Relaxed surfaces of Cu4Se5S (Pmmn)

Miller indices refer to the conventional cell with roughly a = 7.7 Å, b = 8.0 Å, c = 6.4 Å. A slab's termination, or an adsorbate's site, needn't be the most stable one. Unless it was free, the lattice is the bulk crystal's, which may come from another functional.

A (100) slab (16 Cu, 4 S and 20 Se atoms), relaxed in r2SCAN:
40
Lattice="6.3346 0 0 0 8.0543 0 0 0 29.2541" pbc="T T F"
Se 5.229 0.809 7.183
Se 5.229 3.219 7.183
Cu 3.48 2.014 8.203
Se 5.364 6.041 8.681
Cu 0.236 0.076 9.014
S 1.522 2.014 9.039
Cu 0.236 3.951 9.014
Cu 3.98 6.041 10.588
Se 1.734 4.859 10.699
Se 1.734 7.223 10.699
Cu 2.773 2.014 10.911
Se 4.961 0.833 10.976
Se 4.961 3.195 10.976
S 5.092 6.041 12.571
Cu 0.073 4.101 12.73
Cu 0.073 7.98 12.73
Se 1.434 2.014 12.86
Cu 3.721 6.041 14.322
Se 1.543 4.859 14.53
Se 1.543 7.223 14.53
Se 4.791 0.832 14.724
Se 4.791 3.195 14.724
Cu 2.614 2.014 14.932
Se 4.901 6.041 16.394
Cu 6.262 0.074 16.524
Cu 6.262 3.953 16.524
S 1.242 2.014 16.683
Se 1.374 4.86 18.279
Cu 3.562 6.041 18.343
Se 1.374 7.222 18.279
Se 4.601 0.832 18.555
Se 4.601 3.196 18.555
Cu 2.355 2.014 18.666
Cu 6.098 4.103 20.24
S 4.812 6.041 20.215
Cu 6.098 7.978 20.24
Se 0.97 2.014 20.573
Cu 2.855 6.041 21.051
Se 1.106 4.836 22.071
Se 1.106 7.246 22.071

A (100) slab (16 Cu, 4 S and 20 Se atoms), relaxed in r2SCAN with the first 14 atoms held:
40
Lattice="6.3346 0 0 0 8.0543 0 0 0 29.4594" pbc="T T F"
Se 1.342 2.014 12.838
Cu 6.307 4.092 12.838
S 5.005 6.041 12.838
Cu 6.307 7.99 12.838
Cu 3.691 6.041 14.637
Se 4.815 0.833 14.739
Se 4.815 3.194 14.739
Se 1.52 4.86 14.72
Se 1.52 7.222 14.72
Cu 2.643 2.014 14.823
Cu 0.027 0.064 16.621
S 1.33 2.014 16.621
Cu 0.027 3.963 16.621
Se 4.992 6.041 16.621
Se 1.207 4.841 7.296
Se 1.207 7.24 7.296
Cu 2.584 6.041 8.8
S 1.061 2.014 8.922
Se 4.896 6.041 9.025
Cu 6.233 0.043 9.122
Cu 6.233 3.984 9.122
Cu 2.448 2.014 10.661
Se 4.717 0.831 10.848
Se 4.717 3.196 10.848
Se 1.535 4.842 11.038
Se 1.535 7.239 11.038
Cu 3.709 6.041 11.083
Se 4.8 0.815 18.421
Cu 2.625 2.014 18.377
Se 4.8 3.212 18.421
Se 1.617 4.859 18.611
Se 1.617 7.223 18.611
Cu 3.887 6.041 18.798
Cu 0.101 4.07 20.338
Cu 0.101 8.011 20.338
Se 1.438 2.014 20.434
S 5.273 6.041 20.537
Cu 3.75 2.014 20.66
Se 5.128 0.814 22.164
Se 5.128 3.213 22.164

A (021) slab (32 Cu, 8 S and 40 Se atoms), relaxed in r2SCAN:
80
Lattice="7.5666 0 0 0 15.0127 0 0 0 28.0963" pbc="T T F"
Se 0.408 14.005 7.22
Se 3.376 14.005 7.22
S 1.892 7.725 7.89
Se 5.675 7.749 7.863
Se 0.025 3.636 8.645
Se 3.758 3.636 8.645
Cu 0.079 6.903 8.849
Cu 3.704 6.903 8.849
Se 0.049 0.51 8.946
Se 3.734 0.51 8.946
Cu 3.873 12.557 8.934
Cu 7.477 12.557 8.934
Cu 5.675 2.112 9.037
Cu 1.892 2.108 9.15
Cu 1.892 9.317 9.41
Cu 5.675 9.501 9.396
Se 1.892 11.661 9.847
S 5.675 11.712 9.859
Se 0.002 5.133 10.447
Se 3.782 5.133 10.447
Se 3.817 8.716 10.73
Se 7.533 8.716 10.73
Se 5.675 2.101 11.492
S 1.892 2.175 11.515
Cu 1.892 4.356 12.145
Cu 5.675 4.45 12.17
Cu 5.675 11.936 12.248
Se 0.028 13.615 12.218
Se 3.755 13.615 12.218
Cu 0.101 1.108 12.283
Cu 3.683 1.108 12.283
Cu 1.892 11.896 12.383
Se 3.799 10.281 12.657
Se 7.551 10.281 12.657
Cu 3.869 7.726 12.908
Cu 7.481 7.726 12.908
Se 1.892 6.466 13.274
S 5.675 6.453 13.274
Se 3.804 3.572 13.804
Se 7.546 3.572 13.804
Se 0.02 14.738 14.292
Se 3.763 14.738 14.292
Se 5.675 11.843 14.822
S 1.892 11.856 14.822
Cu 0.086 10.583 15.188
Cu 3.698 10.583 15.188
Se 0.016 8.029 15.439
Se 3.768 8.029 15.439
Cu 5.675 6.414 15.713
Cu 3.884 2.188 15.814
Cu 7.466 2.188 15.814
Cu 1.892 6.373 15.848
Se 3.811 4.694 15.879
Se 7.538 4.694 15.879
Cu 1.892 13.859 15.926
Cu 5.675 13.953 15.952
S 5.675 1.121 16.581
Se 1.892 1.196 16.604
Se 0.033 9.594 17.366
Se 3.75 9.594 17.366
Se 3.785 13.176 17.649
Se 7.565 13.176 17.649
S 1.892 6.598 18.238
Se 5.675 6.648 18.249
Cu 1.892 8.808 18.701
Cu 5.675 8.992 18.686
Cu 5.675 1.189 18.946
Cu 1.892 1.184 19.059
Se 3.832 2.787 19.151
Se 7.518 2.787 19.151
Cu 0.09 5.753 19.162
Cu 3.693 5.753 19.162
Cu 3.862 11.406 19.247
Cu 7.488 11.406 19.247
Se 3.809 14.673 19.451
Se 7.541 14.673 19.451
Se 1.892 10.56 20.234
S 5.675 10.584 20.206
Se 4.191 4.304 20.876
Se 7.159 4.304 20.876

A (201) slab (32 Cu, 8 S and 40 Se atoms), relaxed in r2SCAN with the first 28 atoms held:
80
Lattice="8.0543 0 0 0 14.7568 0 0 0 27.1324" pbc="T T F"
Cu 2.014 4.775 11.36
Cu 2.014 12.058 11.52
S 6.041 1.731 11.853
Se 6.041 9.119 11.859
Se 4.86 5.687 12.024
Se 7.222 5.687 12.024
Se 4.86 13.076 12.008
Se 7.222 13.076 12.008
Se 0.833 0.919 13.583
Se 3.194 0.919 13.583
Se 0.833 8.307 13.566
Se 3.194 8.307 13.566
Se 2.014 4.875 13.731
S 2.014 12.264 13.737
Cu 6.041 1.936 14.071
Cu 6.041 9.219 14.23
Cu 4.092 6.051 14.433
Cu 7.99 6.051 14.433
Cu 0.064 13.382 14.405
Cu 3.963 13.382 14.405
Cu 2.014 10.214 14.608
Cu 2.014 2.74 14.768
S 6.041 7.169 15.101
Se 6.041 14.558 15.107
Se 4.86 3.757 15.256
Se 7.222 3.757 15.256
Se 4.86 11.126 15.272
Se 7.222 11.126 15.272
Se 0.331 4.569 6.663
Se 2.079 9.076 7.044
Se 2.595 5.047 7.059
S 1.878 1.479 7.291
Se 0.504 12.353 7.252
Cu 8.02 2.574 7.942
Cu 6.752 5.691 7.974
Cu 3.43 2.961 8.054
Cu 0.124 10.12 8.064
Cu 1.612 14.225 8.117
Cu 4.048 9.688 8.183
Cu 6.487 12.985 8.19
Cu 2.259 7.091 8.261
Se 5.804 3.607 8.458
S 5.981 10.859 8.502
Se 5.135 7.449 8.609
Se 7.139 0.42 8.749
Se 7.498 7.786 8.747
Se 4.84 14.71 8.732
Se 3.139 2.832 10.407
Se 0.744 2.857 10.424
Se 3.298 10.185 10.428
S 2.079 6.815 10.463
Se 0.909 10.234 10.479
Se 2.042 14.16 10.465
Cu 6.092 11.236 10.732
Cu 6.047 3.757 10.863
Cu 4.026 7.897 11.122
Cu 4.102 0.58 11.162
Cu 8 0.598 11.2
Cu 0.124 7.96 11.205
Se 0.927 6.511 16.737
Se 3.263 6.386 16.812
Se 3.301 13.642 16.894
Se 0.927 13.824 16.939
S 1.739 3.009 17.019
Se 2.052 10.393 17.065
Cu 6.079 7.399 17.299
Cu 2.61 1.037 17.371
Cu 6.163 14.502 17.449
Cu 7.675 3.617 17.603
Cu 3.628 4.157 17.643
Cu 0.57 8.595 17.586
Cu 4.34 11.242 17.631
Cu 8.004 11.592 17.658
S 6.062 12.556 18.395
Se 6.513 1.771 18.579
Se 5.25 9.176 18.637
Se 6.773 5.567 18.746
Se 4.228 2.168 18.825
Se 7.462 9.76 19.185
Se 4.674 5.094 19.565

A (101) slab (24 Cu, 6 S and 30 Se atoms), relaxed in r2SCAN:
60
Lattice="8.0543 0 0 0 9.8682 0 0 0 28.3412" pbc="T T F"
Se 2.014 1.927 6.835
Se 0.836 4.951 7.946
Se 3.191 4.951 7.946
Cu 2.014 9.817 7.878
Se 4.852 0.393 8.004
Se 7.229 0.393 8.004
Cu 0.082 2.669 8.144
Cu 3.945 2.669 8.144
S 6.041 3.444 8.833
Cu 6.041 5.431 9.56
S 2.014 8.564 9.594
Cu 2.014 6.259 9.653
Cu 0.073 9.606 10.452
Cu 3.955 9.606 10.452
Se 0.833 2.108 10.562
Se 3.195 2.108 10.562
Se 4.856 7.215 10.568
Se 7.225 7.215 10.568
Cu 6.041 3.022 11.085
Se 6.041 0.63 11.467
Se 2.014 5.775 11.972
Cu 2.014 3.419 12.274
Se 4.865 4.286 12.945
Se 7.217 4.286 12.945
Se 0.836 9.096 12.932
Se 3.192 9.096 12.932
Cu 4.089 6.706 12.987
Cu 7.992 6.706 12.987
Cu 6.041 9.827 13.745
S 6.041 7.589 13.923
S 2.014 2.874 14.418
Cu 2.014 0.636 14.596
Se 4.863 1.367 15.409
Se 7.219 1.367 15.409
Cu 0.062 3.757 15.355
Cu 3.965 3.757 15.355
Se 0.838 6.177 15.396
Se 3.19 6.177 15.396
Cu 6.041 7.044 16.067
Se 6.041 4.689 16.369
Se 2.014 9.834 16.874
Cu 2.014 7.442 17.256
Se 0.829 3.248 17.774
Se 3.198 3.248 17.774
Se 4.86 8.355 17.779
Se 7.222 8.355 17.779
Cu 4.1 0.857 17.889
Cu 7.982 0.857 17.889
S 6.041 1.9 18.747
Cu 6.041 4.205 18.688
Cu 2.014 5.032 18.781
S 2.014 7.019 19.508
Cu 4.109 7.794 20.197
Cu 7.972 7.794 20.197
Se 0.825 0.202 20.337
Se 3.202 0.202 20.337
Se 4.863 5.512 20.396
Se 7.218 5.512 20.396
Cu 6.041 0.646 20.463
Se 6.041 8.536 21.506
